Relaxed structures from a DFT study of SiH3(NMe2) adsorbed on Ru(0001), with a quarter layer of O in hcp hollows (2×2)

They can include metastable forms and reference structures, such as a clean host or a free molecule. Learned potentials proposed many of the starting structures, and made any amorphous part.

A slab (C2H9NO4Ru64Si), relaxed in r2SCAN+rVV10 with the first 32 atoms held:
81
Lattice="10.788 0 0 -5.394 9.3427 0 0 0 28" pbc="T T F"
Ru 0 1.557 5
Ru 2.697 1.557 5
Ru 5.394 1.557 5
Ru 8.091 1.557 5
Ru -1.349 3.893 5
Ru 1.349 3.893 5
Ru 4.045 3.893 5
Ru 6.743 3.893 5
Ru -2.697 6.229 5
Ru 0 6.229 5
Ru 2.697 6.229 5
Ru 5.394 6.229 5
Ru -4.045 8.564 5
Ru -1.349 8.564 5
Ru 1.349 8.564 5
Ru 4.045 8.564 5
Ru 1.349 0.779 7.126
Ru 4.045 0.779 7.126
Ru 6.743 0.779 7.126
Ru 9.44 0.779 7.126
Ru 0 3.114 7.126
Ru 2.697 3.114 7.126
Ru 5.394 3.114 7.126
Ru 8.091 3.114 7.126
Ru -1.349 5.45 7.126
Ru 1.349 5.45 7.126
Ru 4.045 5.45 7.126
Ru 6.743 5.45 7.126
Ru -2.697 7.786 7.126
Ru 0 7.786 7.126
Ru 2.697 7.786 7.126
Ru 5.394 7.786 7.126
Ru 0.008 1.562 9.225
Ru 5.396 1.556 9.213
Ru 4.069 3.905 9.248
Ru -2.692 6.221 9.226
Ru 2.701 6.222 9.21
Ru 2.705 1.517 9.258
Ru 8.091 1.531 9.255
Ru -1.321 3.912 9.26
Ru 1.336 3.921 9.265
Ru 6.719 3.906 9.262
Ru 0.015 6.199 9.265
Ru 5.407 6.203 9.259
Ru -4.022 8.576 9.267
Ru -1.369 8.582 9.259
Ru 1.37 8.576 9.253
Ru 4.025 8.58 9.254
Ru 6.826 0.73 11.348
Ru 9.344 0.729 11.338
Ru 8.095 3.119 11.253
Ru 4.133 5.414 11.346
Ru 0 7.797 11.277
Ru 5.395 7.785 11.253
Ru 2.703 7.889 11.337
Ru 1.416 0.703 11.376
Ru 3.995 0.712 11.389
Ru 2.692 3.119 11.353
Ru -0.034 3.174 11.357
Ru 5.394 3.193 11.352
Ru -1.298 5.389 11.378
Ru 6.659 5.398 11.355
Ru -2.695 7.861 11.352
Ru 1.313 5.428 11.513
O -0.052 1.483 12.483
O 5.449 1.547 12.504
H 2.762 1.804 12.479
O -2.737 6.224 12.5
H 0.078 6.296 12.467
O 2.837 6.351 12.535
Si 1.825 3.859 13.415
H 4.577 4.572 13.897
H 0.605 3.297 14.061
N 2.695 4.344 14.8
C 4.068 4.806 14.834
H 4.124 5.889 14.995
H 4.607 4.305 15.645
H 1.018 4.106 16.046
C 2.04 4.48 16.092
H 2.012 5.531 16.403
H 2.586 3.914 16.854

A slab (C2H9NO4Ru64Si), relaxed in r2SCAN+rVV10 with the first 32 atoms held:
81
Lattice="10.788 0 0 -5.394 9.3427 0 0 0 28" pbc="T T F"
Ru 0 1.557 5
Ru 2.697 1.557 5
Ru 5.394 1.557 5
Ru 8.091 1.557 5
Ru -1.349 3.893 5
Ru 1.349 3.893 5
Ru 4.045 3.893 5
Ru 6.743 3.893 5
Ru -2.697 6.229 5
Ru 0 6.229 5
Ru 2.697 6.229 5
Ru 5.394 6.229 5
Ru -4.045 8.564 5
Ru -1.349 8.564 5
Ru 1.349 8.564 5
Ru 4.045 8.564 5
Ru 1.349 0.779 7.126
Ru 4.045 0.779 7.126
Ru 6.743 0.779 7.126
Ru 9.44 0.779 7.126
Ru 0 3.114 7.126
Ru 2.697 3.114 7.126
Ru 5.394 3.114 7.126
Ru 8.091 3.114 7.126
Ru -1.349 5.45 7.126
Ru 1.349 5.45 7.126
Ru 4.045 5.45 7.126
Ru 6.743 5.45 7.126
Ru -2.697 7.786 7.126
Ru 0 7.786 7.126
Ru 2.697 7.786 7.126
Ru 5.394 7.786 7.126
Ru 0.005 1.547 9.224
Ru 5.399 1.546 9.21
Ru -2.685 6.226 9.213
Ru 2.699 6.233 9.225
Ru 2.693 1.525 9.262
Ru 8.087 1.527 9.26
Ru -1.325 3.906 9.27
Ru 1.325 3.906 9.267
Ru 4.067 3.909 9.256
Ru 6.724 3.907 9.252
Ru 0.001 6.196 9.263
Ru 5.401 6.198 9.256
Ru -4.015 8.571 9.266
Ru -1.367 8.581 9.259
Ru 1.368 8.594 9.264
Ru 4.018 8.585 9.256
Ru 3.959 0.752 11.345
Ru 2.699 3.108 11.255
Ru 8.084 3.115 11.276
Ru 5.386 3.218 11.336
Ru 4.141 5.396 11.343
Ru 6.668 5.402 11.348
Ru 5.385 7.787 11.25
Ru 1.433 0.72 11.357
Ru 9.396 0.719 11.378
Ru -0.002 3.194 11.357
Ru -1.275 5.382 11.364
Ru 1.274 5.381 11.352
Ru -0.01 7.756 11.375
Ru 2.733 7.839 11.358
Ru -2.7 7.864 11.353
Ru 6.783 0.748 11.517
O 0.051 1.555 12.504
H 8.031 1.609 12.465
O 5.258 1.684 12.533
O 2.728 6.147 12.481
O -2.708 6.211 12.493
H -0.121 7.286 12.996
Si 0.965 8.58 13.422
H -1.833 8.989 14.01
H 2.172 7.993 14.064
C 4.091 0.117 14.841
H 3.914 1.198 14.79
N 0.108 9.14 14.792
H -1.733 9.082 15.776
H 7.282 0.014 15.884
C 6.236 0.317 15.932
H 6.195 1.413 15.964
H 0.412 9.275 16.864

A slab (C2H9NO4Ru64Si), relaxed in r2SCAN+rVV10 with the first 32 atoms held:
81
Lattice="10.788 0 0 -5.394 9.3427 0 0 0 28" pbc="T T F"
Ru 0 1.557 5
Ru 2.697 1.557 5
Ru 5.394 1.557 5
Ru 8.091 1.557 5
Ru -1.349 3.893 5
Ru 1.349 3.893 5
Ru 4.045 3.893 5
Ru 6.743 3.893 5
Ru -2.697 6.229 5
Ru 0 6.229 5
Ru 2.697 6.229 5
Ru 5.394 6.229 5
Ru -4.045 8.564 5
Ru -1.349 8.564 5
Ru 1.349 8.564 5
Ru 4.045 8.564 5
Ru 1.349 0.779 7.126
Ru 4.045 0.779 7.126
Ru 6.743 0.779 7.126
Ru 9.44 0.779 7.126
Ru 0 3.114 7.126
Ru 2.697 3.114 7.126
Ru 5.394 3.114 7.126
Ru 8.091 3.114 7.126
Ru -1.349 5.45 7.126
Ru 1.349 5.45 7.126
Ru 4.045 5.45 7.126
Ru 6.743 5.45 7.126
Ru -2.697 7.786 7.126
Ru 0 7.786 7.126
Ru 2.697 7.786 7.126
Ru 5.394 7.786 7.126
Ru 0.001 1.548 9.225
Ru 5.404 1.557 9.226
Ru -2.695 6.227 9.213
Ru 2.704 6.229 9.21
Ru 5.396 6.202 9.248
Ru 2.699 1.53 9.267
Ru 8.089 1.523 9.261
Ru -1.326 3.906 9.255
Ru 1.325 3.903 9.254
Ru 4.074 3.894 9.259
Ru 6.719 3.907 9.262
Ru 0.001 6.204 9.252
Ru -4.007 8.578 9.257
Ru -1.373 8.574 9.259
Ru 1.381 8.566 9.265
Ru 4.015 8.561 9.265
Ru 2.698 3.114 11.253
Ru 8.089 3.108 11.253
Ru -0.005 3.221 11.339
Ru -1.265 5.402 11.348
Ru 1.262 5.393 11.337
Ru 4.121 5.391 11.346
Ru -0.009 7.78 11.277
Ru 3.981 0.739 11.352
Ru 1.448 0.758 11.376
Ru 6.821 0.765 11.378
Ru 9.371 0.777 11.357
Ru 5.398 3.213 11.355
Ru 6.674 5.411 11.352
Ru 5.387 7.787 11.353
Ru -2.664 7.863 11.389
Ru 2.699 7.827 11.513
O 0.037 1.639 12.484
O 5.378 1.594 12.5
O 2.66 6.046 12.535
O -2.66 6.186 12.504
H -4.226 8.386 12.478
H 1.33 8.462 12.467
Si 4.316 8.161 13.418
H 5.086 5.422 13.89
H 9.586 0.155 14.067
C 4.623 5.74 14.827
N 4.332 7.159 14.799
H 3.714 5.146 14.978
H 5.323 5.522 15.641
H 3.686 8.721 16.049
C 3.875 7.65 16.09
H 2.95 7.144 16.391
H 4.633 7.457 16.857

A slab (C2H9NO4Ru64Si), relaxed in r2SCAN+rVV10 with the first 32 atoms held:
81
Lattice="10.788 0 0 -5.394 9.3427 0 0 0 28" pbc="T T F"
Ru 0 1.557 5
Ru 2.697 1.557 5
Ru 5.394 1.557 5
Ru 8.091 1.557 5
Ru -1.349 3.893 5
Ru 1.349 3.893 5
Ru 4.045 3.893 5
Ru 6.743 3.893 5
Ru -2.697 6.229 5
Ru 0 6.229 5
Ru 2.697 6.229 5
Ru 5.394 6.229 5
Ru -4.045 8.564 5
Ru -1.349 8.564 5
Ru 1.349 8.564 5
Ru 4.045 8.564 5
Ru 1.349 0.779 7.126
Ru 4.045 0.779 7.126
Ru 6.743 0.779 7.126
Ru 9.44 0.779 7.126
Ru 0 3.114 7.126
Ru 2.697 3.114 7.126
Ru 5.394 3.114 7.126
Ru 8.091 3.114 7.126
Ru -1.349 5.45 7.126
Ru 1.349 5.45 7.126
Ru 4.045 5.45 7.126
Ru 6.743 5.45 7.126
Ru -2.697 7.786 7.126
Ru 0 7.786 7.126
Ru 2.697 7.786 7.126
Ru 5.394 7.786 7.126
Ru 0.005 1.549 9.212
Ru 5.393 1.55 9.224
Ru 1.325 3.908 9.247
Ru -2.698 6.226 9.212
Ru 0.004 6.198 9.247
Ru 2.706 6.226 9.211
Ru 2.7 1.528 9.258
Ru 8.089 1.526 9.264
Ru -1.324 3.902 9.257
Ru 4.069 3.908 9.262
Ru 6.717 3.903 9.262
Ru 5.401 6.196 9.258
Ru -4.016 8.577 9.257
Ru -1.374 8.58 9.258
Ru 1.38 8.573 9.26
Ru 4.021 8.583 9.255
Ru 2.69 3.127 11.269
Ru 8.087 3.112 11.254
Ru -0.009 3.21 11.345
Ru -1.266 5.392 11.346
Ru 1.265 5.402 11.344
Ru 0.01 7.773 11.269
Ru 5.344 7.756 11.349
Ru 6.818 0.726 11.357
Ru 4.026 0.767 11.399
Ru 9.346 0.75 11.351
Ru 5.387 3.198 11.357
Ru 4.12 5.387 11.357
Ru 6.67 5.38 11.352
Ru 2.68 7.872 11.354
Ru 1.364 0.804 11.47
Ru -2.668 7.78 11.472
H 2.63 1.643 12.436
H -1.305 8.45 12.433
O 5.478 1.598 12.53
O 2.682 6.211 12.485
O -0.158 1.669 12.556
O -2.673 6.028 12.555
H 5.124 7.632 13.029
Si -4.153 8.499 13.134
H 3.144 0.275 14.72
N -4.067 8.56 14.812
H 4.935 7.518 15.185
C -2.947 9.224 15.462
C 5.747 7.998 15.731
H 2.093 0.715 16.077
H -2.405 8.521 16.103
H 6.219 7.251 16.378
H 5.321 8.785 16.363

A slab (C2H9NO4Ru64Si), relaxed in rev-vdW-DF2 with the first 32 atoms held:
81
Lattice="10.8452 0 0 -5.4226 9.3922 0 0 0 28.1484" pbc="T T F"
Ru 0 1.565 5.027
Ru 2.711 1.565 5.027
Ru 5.423 1.565 5.027
Ru 8.134 1.565 5.027
Ru -1.356 3.914 5.027
Ru 1.356 3.914 5.027
Ru 4.066 3.914 5.027
Ru 6.779 3.914 5.027
Ru -2.711 6.262 5.027
Ru 0 6.262 5.027
Ru 2.711 6.262 5.027
Ru 5.423 6.262 5.027
Ru -4.066 8.609 5.027
Ru -1.356 8.609 5.027
Ru 1.356 8.609 5.027
Ru 4.066 8.609 5.027
Ru 1.356 0.783 7.164
Ru 4.066 0.783 7.164
Ru 6.779 0.783 7.164
Ru 9.49 0.783 7.164
Ru 0 3.131 7.164
Ru 2.711 3.131 7.164
Ru 5.423 3.131 7.164
Ru 8.134 3.131 7.164
Ru -1.356 5.479 7.164
Ru 1.356 5.479 7.164
Ru 4.066 5.479 7.164
Ru 6.779 5.479 7.164
Ru -2.711 7.827 7.164
Ru 0 7.827 7.164
Ru 2.711 7.827 7.164
Ru 5.423 7.827 7.164
Ru 8.137 1.539 9.311
Ru 0.008 1.564 9.265
Ru 2.716 1.558 9.334
Ru 5.427 1.563 9.264
Ru -1.329 3.921 9.316
Ru 1.345 3.919 9.336
Ru 4.076 3.914 9.334
Ru 6.755 3.927 9.312
Ru 0.006 6.235 9.316
Ru 5.43 6.234 9.313
Ru -2.704 6.257 9.261
Ru 2.717 6.255 9.265
Ru -4.039 8.617 9.314
Ru -1.379 8.623 9.312
Ru 1.38 8.62 9.311
Ru 4.046 8.622 9.306
Ru 8.133 3.13 11.324
Ru 0.001 7.828 11.324
Ru 5.423 7.827 11.322
Ru 1.433 0.719 11.403
Ru 4.003 0.73 11.407
Ru 6.862 0.734 11.416
Ru 9.409 0.735 11.41
Ru -0.017 3.214 11.421
Ru 5.436 3.213 11.407
Ru -1.278 5.434 11.413
Ru 4.161 5.444 11.403
Ru 6.707 5.437 11.418
Ru 1.275 5.452 11.421
Ru -2.71 7.91 11.418
Ru 2.712 7.921 11.409
Ru 2.704 3.135 11.47
O -0.004 1.524 12.547
O 2.745 6.286 12.547
O 5.437 1.557 12.563
O -2.704 6.257 12.566
N 2.677 3.151 13.888
H 1.787 1.219 14.121
H 3.579 1.232 14.11
H 4.79 3.336 14.11
H 3.901 4.892 14.12
H -0.025 3.285 14.214
H 1.208 5.423 14.216
C 2.68 1.767 14.447
C 3.876 3.844 14.447
Si 1.224 3.989 14.59
H 2.695 1.806 15.553
H 3.849 3.813 15.552
H 1.433 3.867 16.07

A slab (C2H9NO4Ru64Si), relaxed in vdW-DF2 with the first 32 atoms held:
81
Lattice="11.1785 0 0 -5.5893 9.6809 0 0 0 29.0136" pbc="T T F"
Ru 0 1.613 5.181
Ru 2.795 1.613 5.181
Ru 5.589 1.613 5.181
Ru 8.384 1.613 5.181
Ru -1.398 4.034 5.181
Ru 1.398 4.034 5.181
Ru 4.191 4.034 5.181
Ru 6.987 4.034 5.181
Ru -2.795 6.455 5.181
Ru 0 6.455 5.181
Ru 2.795 6.455 5.181
Ru 5.589 6.455 5.181
Ru -4.191 8.874 5.181
Ru -1.398 8.874 5.181
Ru 1.398 8.874 5.181
Ru 4.191 8.874 5.181
Ru 1.398 0.807 7.384
Ru 4.191 0.807 7.384
Ru 6.987 0.807 7.384
Ru 9.782 0.807 7.384
Ru 0 3.227 7.384
Ru 2.795 3.227 7.384
Ru 5.589 3.227 7.384
Ru 8.384 3.227 7.384
Ru -1.398 5.647 7.384
Ru 1.398 5.647 7.384
Ru 4.191 5.647 7.384
Ru 6.987 5.647 7.384
Ru -2.795 8.068 7.384
Ru 0 8.068 7.384
Ru 2.795 8.068 7.384
Ru 5.589 8.068 7.384
Ru 0.007 1.611 9.541
Ru 5.594 1.611 9.541
Ru 2.8 6.45 9.541
Ru -2.788 6.45 9.537
Ru 2.799 1.601 9.627
Ru 8.388 1.58 9.604
Ru -1.367 4.046 9.605
Ru 1.383 4.042 9.624
Ru 4.205 4.037 9.627
Ru 6.958 4.051 9.6
Ru 0.005 6.422 9.605
Ru 5.596 6.421 9.604
Ru -4.16 8.886 9.604
Ru -1.426 8.891 9.6
Ru 1.429 8.887 9.604
Ru 4.164 8.891 9.598
Ru 8.383 3.227 11.664
Ru 0 8.069 11.664
Ru 5.588 8.068 11.663
Ru 1.489 0.736 11.762
Ru 4.113 0.745 11.762
Ru 7.086 0.75 11.775
Ru 9.69 0.753 11.771
Ru 2.785 3.233 11.792
Ru -0.016 3.327 11.768
Ru 5.603 3.326 11.762
Ru -1.304 5.594 11.772
Ru 1.303 5.612 11.768
Ru 4.299 5.604 11.762
Ru 6.902 5.598 11.773
Ru -2.794 8.166 11.773
Ru 2.795 8.174 11.771
O 0.005 1.591 12.894
O 5.599 1.608 12.905
O -2.786 6.449 12.908
O 2.817 6.461 12.893
N 2.771 3.242 14.535
H 3.673 1.306 14.614
H 4.899 3.428 14.615
H 1.898 1.298 14.697
H 4.019 4.97 14.695
H 0.102 3.374 14.856
H 1.324 5.489 14.857
C 2.8 1.817 15.019
C 4.02 3.931 15.019
Si 1.332 4.074 15.258
H 2.86 1.782 16.116
H 4.08 3.898 16.116
H 1.499 3.976 16.733

A slab (C2H9NO4Ru64Si), relaxed in rev-vdW-DF2 with the first 32 atoms held:
81
Lattice="10.8452 0 0 -5.4226 9.3922 0 0 0 28.1484" pbc="T T F"
Ru 0 1.565 5.027
Ru 2.711 1.565 5.027
Ru 5.423 1.565 5.027
Ru 8.134 1.565 5.027
Ru -1.356 3.914 5.027
Ru 1.356 3.914 5.027
Ru 4.066 3.914 5.027
Ru 6.779 3.914 5.027
Ru -2.711 6.262 5.027
Ru 0 6.262 5.027
Ru 2.711 6.262 5.027
Ru 5.423 6.262 5.027
Ru -4.066 8.609 5.027
Ru -1.356 8.609 5.027
Ru 1.356 8.609 5.027
Ru 4.066 8.609 5.027
Ru 1.356 0.783 7.164
Ru 4.066 0.783 7.164
Ru 6.779 0.783 7.164
Ru 9.49 0.783 7.164
Ru 0 3.131 7.164
Ru 2.711 3.131 7.164
Ru 5.423 3.131 7.164
Ru 8.134 3.131 7.164
Ru -1.356 5.479 7.164
Ru 1.356 5.479 7.164
Ru 4.066 5.479 7.164
Ru 6.779 5.479 7.164
Ru -2.711 7.827 7.164
Ru 0 7.827 7.164
Ru 2.711 7.827 7.164
Ru 5.423 7.827 7.164
Ru 2.714 1.539 9.306
Ru 8.132 1.537 9.312
Ru 0.004 1.558 9.261
Ru 5.422 1.559 9.273
Ru -1.333 3.922 9.305
Ru 1.335 3.927 9.295
Ru 4.089 3.928 9.31
Ru 6.755 3.923 9.311
Ru 0.004 6.233 9.296
Ru 5.429 6.231 9.306
Ru -2.712 6.259 9.262
Ru 2.72 6.26 9.262
Ru -4.039 8.622 9.306
Ru -1.379 8.624 9.306
Ru 1.385 8.617 9.307
Ru 4.044 8.628 9.304
Ru 2.705 3.145 11.332
Ru 8.131 3.129 11.317
Ru 0.011 7.814 11.332
Ru 6.852 0.732 11.417
Ru 9.398 0.756 11.41
Ru -0.009 3.223 11.406
Ru 5.416 3.211 11.416
Ru -1.274 5.422 11.407
Ru 1.273 5.432 11.405
Ru 4.14 5.416 11.416
Ru 6.708 5.411 11.412
Ru 5.373 7.797 11.404
Ru 2.694 7.912 11.413
Ru 1.37 0.808 11.521
Ru 4.05 0.774 11.458
Ru -2.683 7.819 11.523
H 2.655 1.656 12.498
H -1.303 8.501 12.495
O 5.51 1.608 12.601
O -0.155 1.673 12.623
O -2.689 6.064 12.622
O 2.697 6.245 12.552
H 5.153 7.677 13.098
Si -4.169 8.548 13.202
H 3.142 0.308 14.805
N -4.088 8.605 14.893
H 4.977 7.526 15.245
C -2.974 9.283 15.549
C 5.785 8.017 15.803
H 2.079 0.718 16.18
H -2.413 8.577 16.186
H 5.339 8.796 16.447
H 6.267 7.265 16.451

A slab (C2H9NO4Ru64Si), relaxed in vdW-DF2 with the first 32 atoms held:
81
Lattice="11.1785 0 0 -5.5893 9.6809 0 0 0 29.0136" pbc="T T F"
Ru 0 1.613 5.181
Ru 2.795 1.613 5.181
Ru 5.589 1.613 5.181
Ru 8.384 1.613 5.181
Ru -1.398 4.034 5.181
Ru 1.398 4.034 5.181
Ru 4.191 4.034 5.181
Ru 6.987 4.034 5.181
Ru -2.795 6.455 5.181
Ru 0 6.455 5.181
Ru 2.795 6.455 5.181
Ru 5.589 6.455 5.181
Ru -4.191 8.874 5.181
Ru -1.398 8.874 5.181
Ru 1.398 8.874 5.181
Ru 4.191 8.874 5.181
Ru 1.398 0.807 7.384
Ru 4.191 0.807 7.384
Ru 6.987 0.807 7.384
Ru 9.782 0.807 7.384
Ru 0 3.227 7.384
Ru 2.795 3.227 7.384
Ru 5.589 3.227 7.384
Ru 8.384 3.227 7.384
Ru -1.398 5.647 7.384
Ru 1.398 5.647 7.384
Ru 4.191 5.647 7.384
Ru 6.987 5.647 7.384
Ru -2.795 8.068 7.384
Ru 0 8.068 7.384
Ru 2.795 8.068 7.384
Ru 5.589 8.068 7.384
Ru 0.006 1.604 9.542
Ru -2.796 6.454 9.542
Ru 2.803 6.452 9.538
Ru 2.798 1.579 9.587
Ru 5.586 1.606 9.552
Ru 8.382 1.578 9.596
Ru -1.369 4.045 9.591
Ru 6.957 4.047 9.595
Ru 1.371 4.052 9.583
Ru 4.218 4.053 9.597
Ru 0.006 6.419 9.585
Ru 5.596 6.42 9.598
Ru -4.16 8.889 9.598
Ru -1.427 8.892 9.586
Ru 1.434 8.883 9.595
Ru 4.165 8.893 9.594
Ru 8.38 3.224 11.65
Ru 2.785 3.239 11.671
Ru 0.008 8.054 11.671
Ru 7.075 0.747 11.768
Ru 4.155 0.786 11.805
Ru 9.67 0.774 11.761
Ru -0.012 3.337 11.759
Ru 5.582 3.324 11.767
Ru -1.302 5.578 11.76
Ru 1.301 5.592 11.76
Ru 4.277 5.575 11.771
Ru 6.902 5.563 11.762
Ru 5.544 8.041 11.753
Ru 2.775 8.168 11.768
Ru 1.424 0.82 11.905
Ru -2.768 8.075 11.908
H 2.713 1.748 12.849
H -1.322 8.715 12.85
O 5.671 1.652 12.931
O 2.782 6.438 12.895
O -0.173 1.73 12.968
O -2.773 6.235 12.968
H 5.415 7.968 13.51
Si -4.294 8.811 13.61
H 3.225 0.269 15.247
N -4.196 8.877 15.312
H 5.182 7.827 15.701
C -3.06 9.545 15.982
C 5.994 8.304 16.247
H 2.169 0.688 16.608
H -2.52 8.833 16.615
H 6.47 7.554 16.889
H 5.574 9.09 16.883
